Relaxed structures from a DFT study of H at the coherent interface of Ir(111) with Ru(0001)

They can include metastable forms and reference structures, such as a clean host or a free molecule. Learned potentials proposed many of the starting structures, and made any amorphous part.

A periodic cell (HIr72Ru48), relaxed in r2SCAN with the first 24 atoms held:
121
Lattice="8.1561 4.7089 0 -8.1561 4.7089 0 0 0 21.8295" pbc="T T T"
Ru -1.365 2.355 18.34
Ru 1.353 2.355 18.34
Ru 4.072 2.355 18.34
Ru -5.443 4.709 18.34
Ru -2.725 4.709 18.34
Ru -0.006 4.709 18.34
Ru 2.713 4.709 18.34
Ru 5.431 4.709 18.34
Ru 8.15 4.709 18.34
Ru -1.365 7.064 18.34
Ru 1.353 7.064 18.34
Ru 4.072 7.064 18.34
Ir -0.006 1.57 20.512
Ir 2.712 1.57 20.512
Ir -4.084 3.924 20.512
Ir -1.365 3.924 20.512
Ir 1.353 3.924 20.512
Ir 4.072 3.924 20.512
Ir 6.791 3.924 20.512
Ir -2.725 6.279 20.512
Ir -0.006 6.279 20.512
Ir 2.713 6.279 20.512
Ir 5.431 6.279 20.512
Ir 1.353 8.633 20.512
Ir 1.354 0.785 0.929
Ir -2.724 3.14 0.93
Ir -0.005 3.139 0.929
Ir 2.713 3.14 0.93
Ir 5.432 3.14 0.929
Ir -4.083 5.494 0.929
Ir -1.365 5.494 0.929
Ir 1.354 5.494 0.929
Ir 4.072 5.494 0.929
Ir 6.791 5.494 0.929
Ir -0.006 7.848 0.93
Ir 2.713 7.848 0.929
Ir -1.364 2.355 3.142
Ir 1.354 2.355 3.142
Ir 4.073 2.355 3.143
Ir -5.445 4.711 3.14
Ir -2.724 4.71 3.142
Ir -0.005 4.707 3.14
Ir 2.714 4.71 3.143
Ir 5.435 4.711 3.14
Ir 8.151 4.71 3.142
Ir -1.364 7.064 3.142
Ir 1.354 7.064 3.142
Ir 4.073 7.064 3.142
Ir -0.006 1.57 5.359
Ir 2.713 1.569 5.357
Ir -4.087 3.925 5.356
Ir -1.367 3.925 5.357
Ir 1.353 3.925 5.357
Ir 4.072 3.925 5.356
Ir 6.789 3.922 5.357
Ir -2.726 6.278 5.358
Ir -0.007 6.277 5.356
Ir 2.712 6.278 5.358
Ir 5.429 6.278 5.357
Ir 1.353 8.631 5.357
Ir 1.353 0.785 7.567
Ir -2.73 3.142 7.563
Ir -0.007 3.139 7.567
Ir 2.717 3.142 7.563
Ir 5.432 3.14 7.571
Ir -4.086 5.494 7.57
Ir -1.366 5.492 7.571
Ir 1.352 5.492 7.57
Ir 4.073 5.494 7.571
Ir 6.79 5.494 7.567
Ir -0.006 7.842 7.563
Ir 2.711 7.849 7.57
Ir -1.463 2.412 9.794
Ir 1.451 2.411 9.793
Ir -5.438 4.706 9.826
Ir -2.728 4.726 9.826
Ir -0.006 4.715 9.826
Ir 2.716 4.725 9.826
Ir 5.427 4.707 9.825
Ir -4.068 7.058 9.826
Ir -1.378 7.053 9.826
Ir 1.366 7.053 9.826
Ir 4.056 7.059 9.826
Ir -0.005 9.305 9.794
H -0.007 1.569 10.293
Ru 2.712 1.57 12.003
Ru -4.089 3.924 12.002
Ru -1.372 3.924 12.003
Ru 1.353 3.924 12.003
Ru 4.071 3.924 12.001
Ru 6.787 3.919 12.003
Ru -2.728 6.277 11.999
Ru -0.009 6.274 12.002
Ru 2.71 6.277 11.999
Ru 5.425 6.279 12.003
Ru 1.35 8.627 12.003
Ru -0.009 1.568 12.077
Ru -1.377 2.358 14.122
Ru 1.36 2.358 14.122
Ru 4.071 2.353 14.111
Ru -5.444 4.707 14.113
Ru -2.728 4.709 14.111
Ru -0.008 4.71 14.113
Ru 2.711 4.709 14.111
Ru 5.427 4.707 14.114
Ru -1.368 7.061 14.111
Ru 1.352 7.061 14.111
Ru 4.069 7.062 14.111
Ru -0.009 9.407 14.122
Ru -0.008 1.569 16.234
Ru 2.713 1.569 16.233
Ru -4.086 3.923 16.232
Ru -1.368 3.925 16.232
Ru 1.353 3.926 16.233
Ru 4.07 3.923 16.232
Ru 6.788 3.922 16.233
Ru -2.726 6.278 16.232
Ru -0.008 6.278 16.232
Ru 2.711 6.278 16.232
Ru 5.428 6.278 16.233
Ru 1.353 8.631 16.232

A periodic cell (HIr72Ru48), relaxed in r2SCAN with the first 24 atoms held:
121
Lattice="8.1561 4.7089 0 -8.1561 4.7089 0 0 0 21.8295" pbc="T T T"
Ru -1.365 2.355 18.34
Ru 1.353 2.355 18.34
Ru 4.072 2.355 18.34
Ru -5.443 4.709 18.34
Ru -2.725 4.709 18.34
Ru -0.006 4.709 18.34
Ru 2.713 4.709 18.34
Ru 5.431 4.709 18.34
Ru 8.15 4.709 18.34
Ru -1.365 7.064 18.34
Ru 1.353 7.064 18.34
Ru 4.072 7.064 18.34
Ir -0.006 1.57 20.512
Ir 2.712 1.57 20.512
Ir -4.084 3.924 20.512
Ir -1.365 3.924 20.512
Ir 1.353 3.924 20.512
Ir 4.072 3.924 20.512
Ir 6.791 3.924 20.512
Ir -2.725 6.279 20.512
Ir -0.006 6.279 20.512
Ir 2.713 6.279 20.512
Ir 5.431 6.279 20.512
Ir 1.353 8.633 20.512
Ir 1.353 0.785 0.929
Ir -2.725 3.14 0.929
Ir -0.006 3.138 0.928
Ir 2.713 3.14 0.929
Ir 5.433 3.14 0.928
Ir -4.084 5.494 0.929
Ir -1.365 5.494 0.929
Ir 1.353 5.494 0.929
Ir 4.072 5.494 0.929
Ir 6.791 5.494 0.929
Ir -0.006 7.849 0.929
Ir 2.711 7.849 0.928
Ir -1.365 2.356 3.141
Ir 1.354 2.356 3.141
Ir 4.074 2.356 3.139
Ir -5.442 4.71 3.141
Ir -2.724 4.71 3.141
Ir -0.005 4.708 3.139
Ir 2.713 4.71 3.141
Ir 5.431 4.709 3.141
Ir 8.151 4.71 3.142
Ir -1.365 7.063 3.141
Ir 1.354 7.063 3.141
Ir 4.071 7.065 3.139
Ir 2.719 1.574 5.346
Ir -0.008 6.268 5.347
Ir 5.422 6.283 5.347
Ir -0.007 1.57 5.354
Ir -4.087 3.924 5.357
Ir -1.367 3.923 5.357
Ir 1.351 3.923 5.357
Ir 4.071 3.924 5.357
Ir 6.788 3.923 5.353
Ir -2.726 6.279 5.357
Ir 2.71 6.279 5.357
Ir 1.353 8.632 5.354
Ir 1.432 0.83 7.546
Ir 6.71 5.54 7.546
Ir -0.007 7.756 7.546
Ir -0.007 3.143 7.577
Ir 5.427 3.137 7.576
Ir -2.73 3.151 7.576
Ir 2.715 3.15 7.576
Ir -4.073 5.491 7.576
Ir -1.375 5.484 7.576
Ir 1.361 5.484 7.576
Ir 4.058 5.491 7.576
Ir 2.715 7.846 7.577
H 8.146 4.707 8.162
Ir -1.367 2.361 9.835
Ir 1.355 2.36 9.835
Ir 4.073 2.355 9.829
Ir -5.438 4.708 9.835
Ir -2.725 4.709 9.831
Ir -0.006 4.708 9.829
Ir 2.713 4.71 9.831
Ir 5.426 4.708 9.835
Ir -1.369 7.06 9.835
Ir 1.357 7.059 9.835
Ir 4.071 7.064 9.829
Ir 8.15 4.709 9.941
Ru -0.009 1.585 12.016
Ru 2.712 1.57 12.004
Ru -4.086 3.921 12.003
Ru -1.369 3.924 12.003
Ru 1.35 3.924 12.003
Ru 4.068 3.921 12.003
Ru 6.772 3.914 12.016
Ru -2.73 6.277 12.003
Ru -0.009 6.274 12.005
Ru 2.711 6.276 12.003
Ru 5.426 6.278 12.005
Ru 1.365 8.623 12.016
Ru -1.369 2.355 14.116
Ru 1.353 2.355 14.116
Ru 4.07 2.354 14.115
Ru -5.443 4.709 14.116
Ru -2.727 4.708 14.113
Ru -0.008 4.708 14.115
Ru 2.71 4.708 14.113
Ru 5.427 4.709 14.116
Ru 8.148 4.708 14.119
Ru -1.368 7.06 14.116
Ru 1.352 7.06 14.116
Ru 4.07 7.062 14.115
Ru -0.007 1.57 16.233
Ru 2.712 1.569 16.234
Ru -4.085 3.924 16.233
Ru -1.367 3.924 16.233
Ru 1.352 3.924 16.233
Ru 4.07 3.924 16.233
Ru 6.788 3.923 16.233
Ru -2.726 6.278 16.233
Ru -0.007 6.278 16.235
Ru 2.711 6.277 16.233
Ru 5.43 6.278 16.235
Ru 1.353 8.632 16.233

A periodic cell (HIr71Ru48), relaxed in r2SCAN with the first 24 atoms held:
120
Lattice="8.1561 4.7089 0 -8.1561 4.7089 0 0 0 21.8295" pbc="T T T"
Ru -1.365 2.355 18.34
Ru 1.353 2.355 18.34
Ru 4.072 2.355 18.34
Ru -5.443 4.709 18.34
Ru -2.725 4.709 18.34
Ru -0.006 4.709 18.34
Ru 2.713 4.709 18.34
Ru 5.431 4.709 18.34
Ru 8.15 4.709 18.34
Ru -1.365 7.064 18.34
Ru 1.353 7.064 18.34
Ru 4.072 7.064 18.34
Ir -0.006 1.57 20.512
Ir 2.712 1.57 20.512
Ir -4.084 3.924 20.512
Ir -1.365 3.924 20.512
Ir 1.353 3.924 20.512
Ir 4.072 3.924 20.512
Ir 6.791 3.924 20.512
Ir -2.725 6.279 20.512
Ir -0.006 6.279 20.512
Ir 2.713 6.279 20.512
Ir 5.431 6.279 20.512
Ir 1.353 8.633 20.512
Ir -1.363 0.786 0.932
Ir -2.725 3.14 0.938
Ir -0.005 3.139 0.931
Ir 2.714 3.14 0.933
Ir 5.432 3.146 0.945
Ir -6.797 5.492 0.945
Ir -4.082 5.495 0.932
Ir -1.365 5.495 0.931
Ir 1.352 5.493 0.942
Ir 4.072 5.494 0.932
Ir -0.005 7.849 0.933
Ir 2.713 7.848 0.932
Ir -2.724 4.708 3.15
Ir -0.002 4.712 3.145
Ir 4.07 2.35 3.151
Ir -4.082 2.356 3.15
Ir -1.366 2.357 3.15
Ir 1.35 2.359 3.152
Ir -5.441 4.708 3.151
Ir 2.718 4.71 3.154
Ir 5.431 4.712 3.151
Ir 8.145 4.71 3.151
Ir -1.363 7.059 3.152
Ir 1.357 7.068 3.154
Ir -2.733 1.58 5.385
Ir -0.023 1.567 5.377
Ir 2.705 1.565 5.37
Ir -6.803 3.927 5.371
Ir -4.08 3.913 5.385
Ir -1.396 3.907 5.353
Ir 1.35 3.928 5.371
Ir 4.074 3.923 5.371
Ir 6.783 3.92 5.37
Ir -2.736 6.265 5.377
Ir -0.005 6.274 5.371
Ir 2.724 6.286 5.383
H -1.684 3.742 7.194
Ir -1.388 0.807 7.576
Ir 1.357 0.791 7.578
Ir -5.401 3.14 7.576
Ir -0.022 3.11 7.595
Ir 2.725 3.144 7.579
Ir 5.439 3.14 7.578
Ir -4.076 5.464 7.576
Ir -1.399 5.495 7.595
Ir 1.355 5.495 7.58
Ir 4.093 5.53 7.577
Ir 0.004 7.857 7.579
Ir -0.001 0.005 9.823
Ir -4.072 2.362 9.801
Ir -1.375 2.355 9.818
Ir 1.353 2.352 9.823
Ir 4.078 2.357 9.823
Ir -5.427 4.699 9.81
Ir -2.73 4.701 9.818
Ir -0.018 4.702 9.822
Ir 2.71 4.713 9.821
Ir 5.431 4.728 9.81
Ir -1.367 7.065 9.823
Ir 1.356 7.059 9.821
Ru -0.019 1.575 11.986
Ru 2.711 1.565 11.993
Ru -4.088 3.921 12
Ru -1.371 3.921 12.002
Ru 1.35 3.922 11.994
Ru 4.072 3.925 11.993
Ru 6.786 3.926 11.993
Ru -2.727 6.265 11.986
Ru -0.009 6.277 11.994
Ru 2.725 6.286 11.982
Ru 5.426 6.277 12
Ru 1.354 8.633 11.993
Ru -1.369 2.354 14.107
Ru 1.352 2.353 14.099
Ru 4.072 2.355 14.1
Ru -5.443 4.708 14.103
Ru -2.727 4.707 14.107
Ru -0.008 4.708 14.101
Ru 2.71 4.709 14.098
Ru 5.43 4.71 14.103
Ru 8.15 4.709 14.1
Ru -1.368 7.064 14.099
Ru 1.352 7.061 14.098
Ru 4.072 7.064 14.108
Ru -0.007 1.569 16.227
Ru 2.71 1.57 16.227
Ru -4.087 3.924 16.228
Ru -1.365 3.925 16.227
Ru 1.353 3.924 16.227
Ru 4.071 3.923 16.226
Ru 6.789 3.922 16.227
Ru -2.726 6.279 16.227
Ru -0.007 6.278 16.227
Ru 2.711 6.278 16.227
Ru 5.43 6.277 16.228
Ru 1.351 8.633 16.226

A slab (HIr72Ru48), relaxed in r2SCAN with the first 24 atoms held:
121
Lattice="8.1561 4.7089 0 -8.1561 4.7089 0 0 0 32.53" pbc="T T F"
Ru -1.365 2.354 12.793
Ru 1.354 2.354 12.793
Ru 4.073 2.354 12.793
Ru -5.443 4.709 12.793
Ru -2.724 4.709 12.793
Ru -0.005 4.709 12.793
Ru 2.713 4.709 12.793
Ru 5.432 4.709 12.793
Ru 8.151 4.709 12.793
Ru -1.365 7.063 12.793
Ru 1.354 7.063 12.793
Ru 4.073 7.063 12.793
Ir -0.005 1.57 14.965
Ir 2.713 1.569 14.965
Ir -4.083 3.924 14.965
Ir -1.365 3.924 14.965
Ir 1.354 3.924 14.965
Ir 4.073 3.924 14.965
Ir 6.791 3.924 14.965
Ir -2.724 6.278 14.965
Ir -0.005 6.278 14.965
Ir 2.713 6.278 14.965
Ir 5.432 6.278 14.965
Ir 1.354 8.633 14.965
H 8.146 4.707 5.468
Ru -0.007 1.599 6.478
Ru 2.723 1.575 6.508
Ru -4.093 3.921 6.508
Ru -1.362 3.917 6.508
Ru 1.347 3.917 6.508
Ru 4.078 3.921 6.508
Ru 6.762 3.907 6.478
Ru -2.724 6.285 6.508
Ru -0.007 6.263 6.508
Ru 2.709 6.284 6.508
Ru 5.418 6.285 6.508
Ru 1.379 8.617 6.477
Ru -1.367 2.356 8.548
Ru 1.354 2.356 8.549
Ru 4.07 2.353 8.547
Ru -5.441 4.709 8.549
Ru -0.007 4.709 8.547
Ru 5.428 4.709 8.548
Ru 8.149 4.708 8.542
Ru -1.367 7.06 8.548
Ru 1.354 7.061 8.548
Ru 4.072 7.062 8.547
Ru -2.726 4.708 8.55
Ru 2.712 4.708 8.55
Ru -0.008 1.568 10.671
Ru 2.71 1.568 10.678
Ru -4.088 3.923 10.676
Ru -1.367 3.921 10.676
Ru 1.351 3.921 10.676
Ru 4.071 3.923 10.676
Ru 6.788 3.922 10.671
Ru -2.726 6.278 10.676
Ru -0.008 6.278 10.678
Ru 2.71 6.278 10.676
Ru 5.43 6.277 10.678
Ru 1.351 8.631 10.671
Ir -1.363 0.786 17.214
Ir 1.356 0.786 17.214
Ir -5.441 3.141 17.214
Ir -2.722 3.141 17.214
Ir -0.004 3.141 17.214
Ir 2.715 3.141 17.214
Ir 5.434 3.141 17.214
Ir -4.082 5.495 17.214
Ir -1.363 5.495 17.214
Ir 1.356 5.495 17.214
Ir 4.074 5.495 17.214
Ir -0.004 7.849 17.214
Ir -0.002 0.003 19.43
Ir -4.081 2.357 19.431
Ir -1.362 2.357 19.431
Ir 1.357 2.357 19.431
Ir 4.076 2.357 19.431
Ir -5.44 4.712 19.431
Ir -2.721 4.712 19.431
Ir -0.002 4.712 19.431
Ir 2.716 4.712 19.431
Ir 5.435 4.712 19.431
Ir -1.362 7.066 19.431
Ir 1.357 7.066 19.431
Ir -2.722 1.573 21.658
Ir -0.003 1.573 21.658
Ir 2.715 1.573 21.658
Ir -6.8 3.927 21.658
Ir -4.081 3.927 21.658
Ir -1.362 3.927 21.658
Ir 1.356 3.927 21.658
Ir 4.075 3.927 21.658
Ir 6.794 3.927 21.658
Ir -2.722 6.282 21.658
Ir -0.003 6.282 21.658
Ir 2.716 6.282 21.658
Ir -1.362 0.789 23.865
Ir 1.357 0.789 23.865
Ir -5.44 3.143 23.865
Ir -2.721 3.143 23.865
Ir -0.003 3.143 23.865
Ir 2.716 3.143 23.865
Ir 5.435 3.143 23.865
Ir -4.081 5.497 23.865
Ir -1.362 5.497 23.865
Ir 1.357 5.497 23.865
Ir 4.075 5.497 23.865
Ir -0.003 7.852 23.865
Ir -0.002 0.004 26.036
Ir -4.08 2.358 26.036
Ir -1.362 2.359 26.036
Ir 1.357 2.359 26.036
Ir 4.076 2.358 26.036
Ir -5.44 4.713 26.036
Ir -2.721 4.713 26.036
Ir -0.003 4.713 26.036
Ir 2.716 4.713 26.036
Ir 5.435 4.713 26.036
Ir -1.362 7.067 26.036
Ir 1.357 7.067 26.036

A slab (HIr72Ru48), relaxed in r2SCAN with the first 24 atoms held:
121
Lattice="8.1561 4.7089 0 -8.1561 4.7089 0 0 0 32.53" pbc="T T F"
Ru -1.365 2.354 12.793
Ru 1.354 2.354 12.793
Ru 4.073 2.354 12.793
Ru -5.443 4.709 12.793
Ru -2.724 4.709 12.793
Ru -0.005 4.709 12.793
Ru 2.713 4.709 12.793
Ru 5.432 4.709 12.793
Ru 8.151 4.709 12.793
Ru -1.365 7.063 12.793
Ru 1.354 7.063 12.793
Ru 4.073 7.063 12.793
Ir -0.005 1.57 14.965
Ir 2.713 1.569 14.965
Ir -4.083 3.924 14.965
Ir -1.365 3.924 14.965
Ir 1.354 3.924 14.965
Ir 4.073 3.924 14.965
Ir 6.791 3.924 14.965
Ir -2.724 6.278 14.965
Ir -0.005 6.278 14.965
Ir 2.713 6.278 14.965
Ir 5.432 6.278 14.965
Ir 1.354 8.633 14.965
Ru -0.006 1.569 6.504
Ru 2.712 1.569 6.504
Ru -4.084 3.923 6.504
Ru -1.366 3.923 6.504
Ru 1.353 3.923 6.504
Ru 4.072 3.923 6.504
Ru 6.79 3.923 6.504
Ru -2.725 6.278 6.504
Ru -0.006 6.278 6.504
Ru 2.712 6.278 6.504
Ru 5.431 6.278 6.504
Ru 1.353 8.632 6.504
Ru -1.365 2.354 8.545
Ru 1.354 2.354 8.545
Ru 4.072 2.354 8.545
Ru -5.443 4.708 8.545
Ru -2.724 4.708 8.545
Ru -0.006 4.708 8.545
Ru 2.713 4.708 8.545
Ru 5.432 4.708 8.545
Ru 8.15 4.708 8.545
Ru -1.365 7.063 8.545
Ru 1.354 7.063 8.545
Ru 4.072 7.063 8.545
Ru -0.008 1.568 10.676
Ru 2.711 1.568 10.676
Ru -4.086 3.922 10.676
Ru -1.367 3.922 10.676
Ru 1.352 3.922 10.676
Ru 4.07 3.922 10.676
Ru 6.789 3.922 10.676
Ru -2.726 6.277 10.676
Ru -0.008 6.277 10.676
Ru 2.711 6.277 10.676
Ru 5.43 6.277 10.676
Ru 1.352 8.631 10.676
Ir 1.356 0.785 17.214
Ir -2.722 3.14 17.214
Ir -0.003 3.14 17.214
Ir 2.715 3.14 17.215
Ir 5.434 3.14 17.214
Ir -4.081 5.494 17.214
Ir -1.363 5.494 17.214
Ir 1.356 5.495 17.214
Ir 4.074 5.494 17.214
Ir 6.793 5.494 17.214
Ir -0.004 7.849 17.214
Ir 2.715 7.849 17.214
Ir -0.002 0.002 19.43
Ir -4.079 2.355 19.431
Ir -1.361 2.355 19.43
Ir 1.356 2.355 19.43
Ir 4.075 2.355 19.431
Ir -5.44 4.71 19.431
Ir -2.72 4.71 19.431
Ir -0.002 4.71 19.431
Ir 2.715 4.71 19.431
Ir 5.436 4.71 19.431
Ir -1.362 7.066 19.431
Ir 1.357 7.066 19.431
Ir -2.721 1.57 21.658
Ir -0.003 1.57 21.658
Ir 2.716 1.571 21.658
Ir -4.082 3.926 21.655
Ir -1.363 3.925 21.658
Ir 1.357 3.925 21.658
Ir 4.076 3.925 21.655
Ir 6.794 3.925 21.658
Ir -2.721 6.279 21.657
Ir -0.003 6.278 21.655
Ir 2.716 6.279 21.657
Ir 1.356 8.633 21.658
Ir -1.359 0.788 23.868
Ir 1.354 0.788 23.869
Ir -5.44 3.142 23.862
Ir -2.718 3.138 23.865
Ir -0.002 3.137 23.869
Ir 2.712 3.138 23.865
Ir 5.435 3.142 23.863
Ir -4.082 5.494 23.862
Ir -1.36 5.493 23.862
Ir 1.355 5.493 23.862
Ir 4.077 5.494 23.862
Ir -0.003 7.854 23.865
Ir -5.423 4.7 26.034
Ir -2.718 4.715 26.033
Ir -0.002 4.729 26.034
Ir 2.714 4.715 26.034
Ir 5.418 4.7 26.034
Ir -4.077 7.059 26.034
Ir -1.368 7.064 26.034
Ir 1.363 7.064 26.033
Ir 4.072 7.059 26.034
Ir -1.396 2.376 26.06
Ir 1.392 2.375 26.06
Ir -0.002 9.38 26.06
H -0.009 1.567 27.054

A slab (HIr72Ru48), relaxed in r2SCAN with the first 24 atoms held:
121
Lattice="8.1561 4.7089 0 -8.1561 4.7089 0 0 0 32.53" pbc="T T F"
Ru -1.365 2.354 12.793
Ru 1.354 2.354 12.793
Ru 4.073 2.354 12.793
Ru -5.443 4.709 12.793
Ru -2.724 4.709 12.793
Ru -0.005 4.709 12.793
Ru 2.713 4.709 12.793
Ru 5.432 4.709 12.793
Ru 8.151 4.709 12.793
Ru -1.365 7.063 12.793
Ru 1.354 7.063 12.793
Ru 4.073 7.063 12.793
Ir -0.005 1.57 14.965
Ir 2.713 1.569 14.965
Ir -4.083 3.924 14.965
Ir -1.365 3.924 14.965
Ir 1.354 3.924 14.965
Ir 4.073 3.924 14.965
Ir 6.791 3.924 14.965
Ir -2.724 6.278 14.965
Ir -0.005 6.278 14.965
Ir 2.713 6.278 14.965
Ir 5.432 6.278 14.965
Ir 1.354 8.633 14.965
H 1.353 0.784 5.441
Ru -0.02 1.576 6.484
Ru 2.725 1.576 6.484
Ru -4.073 3.916 6.505
Ru -1.362 3.925 6.506
Ru 1.352 3.937 6.505
Ru 4.067 3.925 6.507
Ru 6.777 3.916 6.505
Ru -2.726 6.273 6.507
Ru -0.011 6.28 6.506
Ru 2.716 6.28 6.506
Ru 5.431 6.273 6.506
Ru 1.352 8.617 6.484
Ru 1.353 2.354 8.538
Ru -5.443 4.708 8.538
Ru -2.722 4.707 8.546
Ru -0.007 4.711 8.546
Ru 2.713 4.711 8.546
Ru 5.428 4.707 8.546
Ru 8.149 4.708 8.538
Ru -1.368 7.061 8.546
Ru 4.074 7.061 8.546
Ru -1.37 2.356 8.554
Ru 4.076 2.357 8.555
Ru 1.353 7.057 8.554
Ru -0.008 1.568 10.671
Ru 2.71 1.568 10.671
Ru -4.087 3.923 10.672
Ru -1.366 3.923 10.679
Ru 1.351 3.922 10.672
Ru 4.069 3.923 10.679
Ru 6.789 3.923 10.673
Ru -2.727 6.276 10.679
Ru -0.009 6.277 10.678
Ru 2.712 6.277 10.679
Ru 5.429 6.276 10.678
Ru 1.351 8.632 10.671
Ir 1.356 0.786 17.214
Ir -2.722 3.14 17.215
Ir -0.004 3.14 17.214
Ir 2.715 3.14 17.214
Ir 5.433 3.14 17.215
Ir -4.082 5.495 17.214
Ir -1.363 5.495 17.214
Ir 1.356 5.495 17.215
Ir 4.074 5.495 17.214
Ir 6.793 5.495 17.214
Ir -0.004 7.849 17.214
Ir 2.715 7.849 17.214
Ir -0.002 0.002 19.431
Ir -4.081 2.356 19.431
Ir -1.362 2.356 19.43
Ir 1.357 2.356 19.431
Ir 4.076 2.356 19.43
Ir -5.44 4.711 19.431
Ir -2.721 4.711 19.431
Ir -0.003 4.711 19.431
Ir 2.716 4.711 19.431
Ir 5.435 4.711 19.431
Ir -1.362 7.065 19.431
Ir 1.357 7.065 19.43
Ir -2.722 1.571 21.658
Ir -0.003 1.571 21.657
Ir 2.715 1.571 21.658
Ir -6.8 3.926 21.657
Ir -4.081 3.926 21.658
Ir -1.362 3.926 21.658
Ir 1.356 3.926 21.658
Ir 4.075 3.926 21.658
Ir 6.794 3.926 21.658
Ir -2.722 6.28 21.658
Ir -0.003 6.28 21.658
Ir 2.716 6.28 21.658
Ir -1.362 0.787 23.865
Ir 1.357 0.787 23.866
Ir -5.44 3.141 23.865
Ir -2.722 3.141 23.866
Ir -0.003 3.141 23.865
Ir 2.716 3.141 23.865
Ir 5.435 3.141 23.866
Ir -4.081 5.496 23.865
Ir -1.362 5.496 23.865
Ir 1.357 5.496 23.866
Ir 4.075 5.496 23.865
Ir -0.003 7.85 23.865
Ir -0.003 0.002 26.036
Ir -4.08 2.357 26.036
Ir -1.362 2.357 26.036
Ir 1.357 2.357 26.036
Ir 4.076 2.357 26.036
Ir -5.44 4.711 26.036
Ir -2.721 4.711 26.036
Ir -0.003 4.711 26.036
Ir 2.716 4.711 26.036
Ir 5.435 4.711 26.036
Ir -1.362 7.066 26.036
Ir 1.357 7.065 26.036

A slab (HIr72Ru48), relaxed in r2SCAN with the first 24 atoms held:
121
Lattice="8.1561 4.7089 0 -8.1561 4.7089 0 0 0 32.53" pbc="T T F"
Ru -1.365 2.354 12.793
Ru 1.354 2.354 12.793
Ru 4.073 2.354 12.793
Ru -5.443 4.709 12.793
Ru -2.724 4.709 12.793
Ru -0.005 4.709 12.793
Ru 2.713 4.709 12.793
Ru 5.432 4.709 12.793
Ru 8.151 4.709 12.793
Ru -1.365 7.063 12.793
Ru 1.354 7.063 12.793
Ru 4.073 7.063 12.793
Ir -0.005 1.57 14.965
Ir 2.713 1.569 14.965
Ir -4.083 3.924 14.965
Ir -1.365 3.924 14.965
Ir 1.354 3.924 14.965
Ir 4.073 3.924 14.965
Ir 6.791 3.924 14.965
Ir -2.724 6.278 14.965
Ir -0.005 6.278 14.965
Ir 2.713 6.278 14.965
Ir 5.432 6.278 14.965
Ir 1.354 8.633 14.965
Ru -0.007 1.569 6.504
Ru 2.712 1.569 6.504
Ru -4.085 3.923 6.504
Ru -1.366 3.923 6.504
Ru 1.353 3.923 6.504
Ru 4.071 3.923 6.504
Ru 6.79 3.923 6.504
Ru -2.725 6.278 6.504
Ru -0.007 6.278 6.504
Ru 2.712 6.278 6.504
Ru 5.431 6.278 6.504
Ru 1.353 8.632 6.504
Ru -1.365 2.354 8.545
Ru 1.354 2.354 8.545
Ru 4.072 2.354 8.545
Ru -5.443 4.709 8.545
Ru -2.725 4.708 8.545
Ru -0.006 4.709 8.545
Ru 2.713 4.708 8.545
Ru 5.431 4.709 8.545
Ru 8.15 4.708 8.545
Ru -1.365 7.063 8.545
Ru 1.353 7.063 8.545
Ru 4.072 7.063 8.545
Ru -0.008 1.568 10.676
Ru 2.711 1.568 10.676
Ru -4.086 3.922 10.676
Ru -1.367 3.922 10.676
Ru 1.351 3.922 10.676
Ru 4.07 3.923 10.676
Ru 6.788 3.922 10.676
Ru -2.726 6.277 10.675
Ru -0.008 6.277 10.676
Ru 2.711 6.277 10.676
Ru 5.43 6.277 10.676
Ru 1.352 8.631 10.676
Ir 1.355 0.786 17.213
Ir -5.439 3.139 17.216
Ir -2.723 3.14 17.214
Ir -0.004 3.142 17.216
Ir 2.715 3.14 17.214
Ir 5.432 3.139 17.216
Ir -4.081 5.495 17.214
Ir -1.363 5.494 17.214
Ir 1.355 5.494 17.214
Ir 4.074 5.495 17.213
Ir 6.793 5.495 17.213
Ir -0.004 7.849 17.212
Ir -0.002 0.002 19.433
Ir -4.079 2.356 19.434
Ir -1.361 2.355 19.428
Ir 1.356 2.355 19.428
Ir 4.074 2.356 19.434
Ir -5.442 4.711 19.428
Ir -2.721 4.711 19.432
Ir -0.003 4.713 19.434
Ir 2.716 4.711 19.432
Ir 5.437 4.711 19.429
Ir -1.361 7.067 19.429
Ir 1.356 7.067 19.428
Ir -2.728 1.575 21.646
Ir 2.722 1.575 21.647
Ir -0.003 6.273 21.647
Ir -0.003 1.572 21.66
Ir -6.8 3.926 21.66
Ir -4.08 3.927 21.66
Ir -1.363 3.926 21.661
Ir 1.358 3.926 21.66
Ir 4.075 3.927 21.661
Ir 6.794 3.926 21.66
Ir -2.721 6.279 21.661
Ir 2.715 6.28 21.66
Ir -1.355 0.784 23.869
Ir 1.351 0.783 23.868
Ir -5.444 3.145 23.863
Ir -2.718 3.136 23.867
Ir -0.002 3.136 23.863
Ir 2.714 3.136 23.867
Ir 5.44 3.145 23.863
Ir -4.087 5.497 23.867
Ir -1.357 5.502 23.867
Ir 1.353 5.502 23.867
Ir 4.083 5.497 23.867
Ir -0.002 7.858 23.869
Ir -4.081 2.357 26.036
Ir -1.367 2.367 26.032
Ir 1.362 2.367 26.032
Ir 4.076 2.357 26.035
Ir -5.428 4.711 26.032
Ir -2.721 4.712 26.033
Ir -0.002 4.711 26.036
Ir 2.717 4.712 26.033
Ir 5.424 4.711 26.032
Ir -1.367 7.057 26.032
Ir 1.364 7.056 26.032
Ir -0.002 0.003 26.127
H 0 0.002 27.71
